Relaxed structures: P21/c La2Si2O7(001) on Pnma GeSe(100)

2 cells of La2Si2O7(001) on 6 of GeSe(100), with [010] along [001]; the film is strained by +4.7% and +4.5% in the plane and −3.6% along its normal. The learned potential PET-MAD placed the film on the substrate, for up to three pairs of terminations. DFT then relaxed up to 6 Å on each side of the interface, with the rest of the substrate held and the rest of the film rigid, and the same atoms of each slab alone.

The strained slab of P21/c La2Si2O7(001) alone (24 La, 84 O and 24 Si atoms), relaxed in r2SCAN+rVV10:
132
Lattice="0 9.1422 0 -11.3563 0 0 0 0 33.6" pbc="T T F"
O -10.954 6.189 7.039
O -5.275 6.19 7.038
O -8.304 6.482 7.304
O -2.627 6.489 7.302
La -6.651 7.836 7.356
La -0.97 7.838 7.354
Si -9.727 6.517 8.04
Si -4.049 6.518 8.039
O -10.088 8.088 8.485
O -4.413 8.088 8.487
O -7.191 0.014 9.243
O -1.512 0.013 9.243
O -9.731 5.515 9.319
O -4.05 5.514 9.317
La -9.648 1.036 9.583
La -3.97 1.036 9.583
O -8.387 3.082 9.586
O -2.709 3.082 9.586
O -10.86 3.15 10.046
O -5.181 3.151 10.045
Si -9.549 4.121 10.121
Si -3.87 4.121 10.12
Si -6.944 8.958 10.845
Si -1.266 8.957 10.844
O -6.985 7.386 11.248
O -1.307 7.385 11.248
O -11.223 0.513 11.303
O -5.545 0.514 11.304
O -8.211 0.648 11.511
O -2.533 0.648 11.51
La -6.969 3.112 11.616
La -1.291 3.112 11.616
O -9.104 4.441 11.653
O -3.426 4.442 11.652
O -6.259 5.124 12.57
O -0.581 5.124 12.57
Si -6.748 6.661 12.709
Si -1.07 6.661 12.709
La -9.779 0.375 13.434
La -4.101 0.375 13.434
O -11.214 7.395 13.525
O -5.536 7.395 13.525
O -8.111 6.837 13.622
O -2.433 6.837 13.622
O -5.708 2.264 13.697
O -0.03 2.264 13.697
O -8.283 2.826 13.792
O -2.604 2.826 13.792
La -9.723 4.95 13.884
La -4.045 4.95 13.884
Si -7.069 2.099 14.608
Si -1.39 2.099 14.608
O -7.484 0.536 14.749
O -1.806 0.536 14.749
O -10.187 8.725 15.593
O -4.508 8.725 15.593
La -6.867 7.63 15.673
La -1.189 7.63 15.673
O -11.27 5.293 15.8
O -5.592 5.293 15.8
O -6.846 2.86 16.034
O -1.168 2.86 16.034
O -8.2 5.23 16.088
O -2.522 5.23 16.088
Si -6.833 4.425 16.479
Si -1.155 4.425 16.479
Si -9.872 8.819 17.175
Si -4.194 8.819 17.175
O -9.865 1.243 17.616
O -4.187 1.243 17.616
O -8.503 8.018 17.568
O -2.825 8.018 17.568
O -11.111 7.952 17.855
O -5.433 7.952 17.855
La -9.84 5.616 17.981
La -4.162 5.616 17.981
O -6.515 4.511 18.06
O -0.837 4.511 18.06
O -9.232 3.567 18.906
O -3.553 3.567 18.906
Si -9.644 2.002 19.043
Si -3.966 2.002 19.043
La -6.987 8.298 19.768
La -1.309 8.298 19.768
O -8.428 1.276 19.857
O -2.75 1.276 19.857
O -11.001 1.833 19.958
O -5.323 1.833 19.958
O -8.596 6.409 20.03
O -2.918 6.409 20.03
O -11.167 5.845 20.128
O -5.489 5.845 20.128
La -6.93 3.726 20.219
La -1.251 3.726 20.219
Si -9.954 6.574 20.944
Si -4.276 6.574 20.944
O -10.371 8.136 21.086
O -4.693 8.136 21.086
La -9.735 0.998 22.044
La -4.057 0.998 22.044
O -7.545 8.837 21.978
O -1.867 8.837 21.978
O -8.448 3.466 22.146
O -2.77 3.466 22.146
O -11.111 3.562 22.352
O -5.433 3.562 22.352
O -9.713 5.844 22.396
O -4.035 5.844 22.396
Si -9.725 4.279 22.823
Si -4.046 4.279 22.823
Si -7.143 0.002 23.525
Si -1.464 0.002 23.525
O -5.826 0.959 23.639
O -0.148 0.959 23.639
O -8.318 1.034 24.04
O -2.639 1.034 24.04
La -7.016 3.07 24.074
La -1.338 3.07 24.074
O -6.998 7.745 24.313
O -1.32 7.745 24.313
O -9.466 4.088 24.421
O -3.788 4.088 24.421
O -6.545 5.18 25.09
O -0.867 5.18 25.09
Si -6.973 6.722 25.569
Si -1.295 6.722 25.569
La -10.094 5.391 26.317
La -4.415 5.391 26.317
O -8.413 6.679 26.268
O -2.735 6.679 26.268
O -5.774 7.06 26.595
O -0.096 7.06 26.595

The interface (60 Ge, 24 La, 84 O, 60 Se and 24 Si atoms), relaxed in r2SCAN+rVV10:
252
Lattice="0 9.1422 0 -11.3563 0 0 0 0 60.48" pbc="T T F"
Ge -8.523 2.819 7.271
Ge -4.737 2.819 7.271
Ge -0.952 2.819 7.271
Ge -8.523 7.391 7.271
Ge -4.737 7.391 7.271
Ge -0.952 7.391 7.271
Se -10.413 4.536 7.483
Se -6.628 4.536 7.483
Se -2.842 4.536 7.483
Se -10.413 9.107 7.483
Se -6.628 9.107 7.483
Se -2.842 9.107 7.483
Se -8.519 2.262 9.744
Se -4.734 2.262 9.744
Se -0.948 2.262 9.744
Se -8.519 6.833 9.744
Se -4.734 6.833 9.744
Se -0.948 6.833 9.744
Ge -10.412 0.552 9.96
Ge -6.627 0.552 9.96
Ge -2.841 0.552 9.96
Ge -10.412 5.123 9.96
Ge -6.627 5.123 9.96
Ge -2.841 5.123 9.96
Ge -8.517 4.04 12.787
Ge -4.732 4.04 12.787
Ge -0.946 4.04 12.787
Ge -8.517 8.611 12.787
Ge -4.732 8.611 12.787
Ge -0.946 8.611 12.787
Se -10.41 2.337 13.055
Se -6.625 2.337 13.055
Se -2.839 2.337 13.055
Se -10.41 6.908 13.055
Se -6.625 6.908 13.055
Se -2.839 6.908 13.055
Se -8.517 0.052 15.284
Se -4.732 0.052 15.284
Se -0.946 0.052 15.284
Se -8.517 4.623 15.284
Se -4.732 4.623 15.284
Se -0.946 4.623 15.284
Ge -10.41 1.754 15.551
Ge -6.625 1.754 15.551
Ge -2.839 1.754 15.551
Ge -10.41 6.325 15.551
Ge -6.625 6.325 15.551
Ge -2.839 6.325 15.551
Ge -8.517 2.817 18.24
Ge -4.732 2.817 18.24
Ge -0.946 2.817 18.24
Ge -8.517 7.388 18.24
Ge -4.732 7.388 18.24
Ge -0.946 7.388 18.24
Se -10.41 4.519 18.507
Se -6.625 4.519 18.507
Se -2.839 4.519 18.507
Se -10.41 9.091 18.507
Se -6.625 9.091 18.507
Se -2.839 9.091 18.507
Se -8.517 2.234 20.736
Se -4.732 2.234 20.736
Se -0.946 2.234 20.736
Se -8.517 6.805 20.736
Se -4.732 6.805 20.736
Se -0.946 6.805 20.736
Ge -10.41 0.531 21.004
Ge -6.625 0.531 21.004
Ge -2.839 0.531 21.004
Ge -10.41 5.103 21.004
Ge -6.625 5.103 21.004
Ge -2.839 5.103 21.004
Ge -8.517 4.04 23.692
Ge -4.732 4.04 23.692
Ge -0.946 4.04 23.692
Ge -8.517 8.611 23.692
Ge -4.732 8.611 23.692
Ge -0.946 8.611 23.692
Se -10.41 2.337 23.959
Se -6.625 2.337 23.959
Se -2.839 2.337 23.959
Se -10.41 6.908 23.959
Se -6.625 6.908 23.959
Se -2.839 6.908 23.959
Se -8.517 0.052 26.188
Se -4.732 0.052 26.188
Se -0.946 0.052 26.188
Se -8.517 4.623 26.188
Se -4.732 4.623 26.188
Se -0.946 4.623 26.188
Ge -10.41 1.754 26.456
Ge -6.625 1.754 26.456
Ge -2.839 1.754 26.456
Ge -10.41 6.325 26.456
Ge -6.625 6.325 26.456
Ge -2.839 6.325 26.456
Ge -0.96 2.948 29.067
Ge -0.952 7.587 29.117
Ge -8.529 2.878 29.245
Ge -4.737 2.878 29.216
Ge -8.613 7.538 29.188
Ge -4.67 7.531 29.18
Se -6.64 0.032 29.397
Se -10.422 0.081 29.391
Se -2.851 0.064 29.376
Se -10.415 4.609 29.512
Se -6.641 4.621 29.475
Se -2.854 4.617 29.5
Se -0.98 2.318 31.557
Se -8.485 2.327 31.71
Se -4.776 2.344 31.665
Se -0.967 6.935 31.703
Se -8.559 6.876 31.793
Se -4.712 6.871 31.793
Ge -6.607 0.527 31.892
Ge -10.486 5.237 31.947
Ge -6.634 5.243 31.886
Ge -2.795 5.226 31.938
Ge -10.464 0.748 32.298
Ge -2.834 0.715 32.301
O -10.714 1.664 34.136
O -2.619 1.53 34.154
O -5.23 1.558 34.437
La -6.761 3.098 34.449
La -1.026 3.269 34.453
O -8.142 1.375 34.578
Si -3.893 0.996 35.1
Si -9.577 0.993 35.164
O -9.902 8.586 35.342
O -3.906 8.558 35.255
O -1.405 7.107 35.914
O -7.148 7.185 35.889
O -2.583 4.144 36.045
La -9.433 6.586 36.027
La -3.718 6.557 36.034
O -8.29 4.09 36.091
O -10.924 4.17 36.219
O -5.22 4.039 36.277
O -3.681 1.752 36.539
O -9.788 1.798 36.581
Si -3.834 3.346 36.796
Si -9.597 3.389 36.808
Si -6.803 7.576 37.408
Si -1.104 7.564 37.425
O -6.834 0.011 37.845
O -1.149 0.003 37.841
O -11.048 6.871 37.915
O -5.385 6.87 37.865
O -8.053 6.794 38.2
O -2.374 6.799 38.209
La -6.817 4.503 38.256
La -1.119 4.51 38.288
O -3.579 3.623 38.359
O -9.37 3.676 38.373
O -6.234 2.376 39.051
O -0.56 2.374 39.056
Si -6.627 0.812 39.264
Si -0.949 0.809 39.26
La -9.645 7.161 40.032
La -3.967 7.161 40.032
O -11.081 0.14 40.123
O -5.403 0.14 40.123
O -7.977 0.698 40.22
O -2.299 0.698 40.22
O -11.253 5.271 40.296
O -5.575 5.271 40.296
O -8.149 4.71 40.39
O -2.471 4.71 40.39
La -9.59 2.586 40.482
La -3.912 2.586 40.482
Si -6.935 5.437 41.207
Si -1.257 5.437 41.207
O -7.351 6.999 41.348
O -1.673 6.999 41.348
O -10.053 7.953 42.191
O -4.375 7.953 42.191
La -6.733 9.048 42.272
La -1.055 9.048 42.272
O -11.137 2.242 42.399
O -5.459 2.242 42.399
O -6.713 4.676 42.633
O -1.034 4.676 42.633
O -8.067 2.306 42.686
O -2.389 2.306 42.686
Si -6.699 3.111 43.077
Si -1.021 3.111 43.077
Si -9.738 7.859 43.773
Si -4.06 7.859 43.773
O -9.732 6.292 44.214
O -4.053 6.292 44.214
O -8.369 8.66 44.166
O -2.691 8.66 44.166
O -10.978 8.726 44.454
O -5.3 8.726 44.454
La -9.707 1.919 44.579
La -4.029 1.919 44.579
O -6.382 3.024 44.658
O -0.703 3.024 44.658
O -9.098 3.969 45.505
O -3.42 3.969 45.505
Si -9.51 5.533 45.642
Si -3.832 5.533 45.642
La -6.853 8.38 46.367
La -1.175 8.38 46.367
O -8.295 6.26 46.456
O -2.617 6.26 46.456
O -8.463 1.127 46.629
O -2.784 1.127 46.629
O -10.867 5.703 46.557
O -5.189 5.703 46.557
O -11.034 1.69 46.726
O -5.356 1.69 46.726
La -6.796 3.809 46.817
La -1.118 3.809 46.817
Si -9.821 0.961 47.543
Si -4.143 0.961 47.543
O -10.238 8.541 47.684
O -4.56 8.541 47.684
O -7.339 7.663 48.545
O -1.66 7.663 48.545
O -8.395 4.125 48.613
O -2.717 4.125 48.613
La -9.621 6.447 48.589
La -3.942 6.447 48.589
O -11.074 3.992 48.921
O -5.396 3.992 48.921
O -9.601 1.727 48.987
O -3.923 1.727 48.987
Si -9.651 3.318 49.393
Si -3.972 3.318 49.393
Si -6.977 7.607 50.112
Si -1.299 7.607 50.112
O -5.678 6.652 50.433
O 0 6.652 50.433
O -6.509 9.065 50.703
O -0.831 9.065 50.703
La -7.028 4.295 50.783
La -1.35 4.295 50.783
O -8.295 6.914 50.792
O -2.617 6.914 50.792
O -9.319 3.72 50.905
O -3.64 3.72 50.905
O -6.627 2.379 51.7
O -0.949 2.379 51.7
La -10.097 8.277 52.04
La -4.419 8.277 52.04
Si -6.977 0.859 52.071
Si -1.298 0.859 52.071
O -8.536 0.564 52.287
O -2.857 0.564 52.287
O -6.01 0.176 53.172
O -0.332 0.176 53.172

The strained slab of P21/c La2Si2O7(001) alone (24 La, 84 O and 24 Si atoms), relaxed in r2SCAN+rVV10:
132
Lattice="0 9.1422 0 -11.3563 0 0 0 0 33.6" pbc="T T F"
O -5.172 1.557 7.238
O -10.809 1.809 7.293
O -8.236 1.116 7.387
O -2.486 1.599 7.375
La -1.051 3.189 7.573
Si -3.852 1.027 7.997
Si -9.678 0.972 8.075
O -3.938 8.589 8.312
O -10.077 8.594 8.43
La -6.724 1.89 8.74
O -7.219 7.501 9.041
O -1.427 7.114 9.103
O -2.598 4.133 9.218
La -3.731 6.623 9.209
La -9.456 6.684 9.19
O -8.202 4.122 9.297
O -10.896 4.104 9.405
O -4.034 1.772 9.513
O -9.455 1.778 9.554
O -5.193 4.147 9.717
Si -9.523 3.368 9.918
Si -3.821 3.32 9.978
Si -1.117 7.589 10.607
Si -6.827 7.709 10.573
O -1.167 0.033 11.017
O -6.825 0.178 10.972
O -5.417 7.008 11.017
O -11.046 6.916 11.082
La -1.102 4.484 11.428
La -6.882 4.606 11.41
O -2.39 6.828 11.391
O -8.061 6.921 11.359
O -3.347 3.335 11.521
O -9.322 3.566 11.515
O -6.23 2.44 12.195
O -0.508 2.391 12.238
Si -0.954 0.843 12.433
Si -6.624 0.893 12.463
La -9.651 7.197 13.203
La -3.973 7.197 13.203
O -11.087 0.176 13.293
O -5.409 0.176 13.293
O -7.983 0.734 13.39
O -2.305 0.734 13.39
O -11.259 5.307 13.466
O -5.581 5.307 13.466
O -8.155 4.745 13.56
O -2.477 4.745 13.56
La -9.596 2.621 13.652
La -3.918 2.621 13.652
Si -6.941 5.473 14.377
Si -1.263 5.473 14.377
O -7.357 7.035 14.518
O -1.679 7.035 14.518
O -10.059 7.988 15.361
O -4.381 7.988 15.361
La -6.739 9.083 15.442
La -1.061 9.083 15.442
O -11.143 2.278 15.569
O -5.465 2.278 15.569
O -6.719 4.712 15.803
O -1.04 4.712 15.803
O -8.073 2.342 15.857
O -2.395 2.342 15.857
Si -6.705 3.147 16.247
Si -1.027 3.147 16.247
Si -9.744 7.895 16.943
Si -4.066 7.895 16.943
O -8.375 8.695 17.336
O -2.697 8.695 17.336
O -9.738 6.328 17.384
O -4.059 6.328 17.384
O -10.984 8.762 17.624
O -5.306 8.762 17.624
La -9.713 1.955 17.75
La -4.035 1.955 17.75
O -6.388 3.06 17.828
O -0.709 3.06 17.828
O -9.104 4.005 18.675
O -3.426 4.005 18.675
Si -9.516 5.569 18.812
Si -3.838 5.569 18.812
La -6.859 8.416 19.537
La -1.181 8.416 19.537
O -8.301 6.295 19.626
O -2.623 6.295 19.626
O -10.873 5.739 19.727
O -5.195 5.739 19.727
O -8.469 1.162 19.799
O -2.79 1.162 19.799
O -11.04 1.726 19.896
O -5.362 1.726 19.896
La -6.802 3.845 19.987
La -1.124 3.845 19.987
Si -9.827 0.997 20.713
Si -4.149 0.997 20.713
O -10.244 8.577 20.855
O -4.566 8.577 20.855
O -7.345 7.699 21.715
O -1.666 7.699 21.715
O -8.401 4.161 21.783
O -2.723 4.161 21.783
La -9.627 6.482 21.759
La -3.948 6.482 21.759
O -11.08 4.028 22.091
O -5.402 4.028 22.091
O -9.607 1.762 22.157
O -3.929 1.762 22.157
Si -9.657 3.354 22.564
Si -3.978 3.354 22.564
Si -6.983 7.643 23.282
Si -1.305 7.643 23.282
O -5.684 6.688 23.603
O -0.006 6.688 23.603
O -6.515 9.101 23.874
O -0.837 9.101 23.874
La -7.034 4.331 23.954
La -1.356 4.331 23.954
O -8.301 6.95 23.962
O -2.623 6.95 23.962
O -9.325 3.756 24.076
O -3.646 3.756 24.076
O -6.633 2.414 24.87
O -0.955 2.414 24.87
Si -6.983 0.894 25.241
Si -1.304 0.894 25.241
La -10.103 8.313 25.21
La -4.425 8.313 25.21
O -8.541 0.6 25.457
O -2.863 0.6 25.457
O -6.016 0.212 26.342
O -0.338 0.212 26.342
